Relaxed structures: P4/nmm TaMoN(001) on Fm-3m TiC(100)

1 cell of TaMoN(001) on 1 of TiC(100), with [010] along [011]; the film is strained by −0.4% and −0.4% in the plane and +0.4% along its normal. The learned potential PET-MAD placed the film on the substrate, for up to three pairs of terminations. DFT then relaxed up to 6 Å on each side of the interface, with the rest of the substrate held and the rest of the film rigid, and the same atoms of each slab alone.

The interface (6 C, 4 Mo, 4 N, 4 Ta and 6 Ti atoms), relaxed in r2SCAN+rVV10:
24
Lattice="3.0589 0 0 0 3.0589 0 0 0 40.32" pbc="T T F"
C 3.058 0 6.91
Ti 1.528 1.53 7.011
Ti 3.058 0.002 9.1
C 1.528 1.529 9.084
Ti 1.528 1.532 11.245
C 3.059 3.058 11.237
Ti 3.058 0.001 13.393
C 1.529 1.53 13.412
Ti 1.529 1.53 15.54
C 3.058 0.001 15.575
Ti 3.058 0.001 17.677
C 1.529 1.53 17.772
N 3.058 0.001 19.838
Ta 1.529 1.53 19.981
Mo 3.058 0.001 21.968
Mo 1.529 1.53 23.444
Ta 3.058 0.001 25.295
N 1.529 1.53 25.634
N 3.058 0.001 27.559
Ta 1.529 1.53 27.898
Mo 3.052 3.056 29.737
Mo 1.524 1.526 31.228
Ta 3.056 3.053 33.065
N 1.526 1.524 33.43

The strained slab of P4/nmm TaMoN(001) alone (4 Mo, 4 N and 4 Ta atoms), relaxed in r2SCAN+rVV10:
12
Lattice="3.0589 0 0 0 3.0589 0 0 0 26.88" pbc="T T F"
N 0.001 0.002 6.576
Ta 1.53 1.531 6.971
Mo 0 0.002 8.78
Mo 1.53 1.532 10.304
Ta 0 0.002 12.139
N 1.529 1.532 12.478
N 0 0.002 14.403
Ta 1.529 1.532 14.742
Mo 3.053 3.058 16.581
Mo 1.525 1.528 18.072
Ta 3.057 3.055 19.909
N 1.526 1.525 20.274
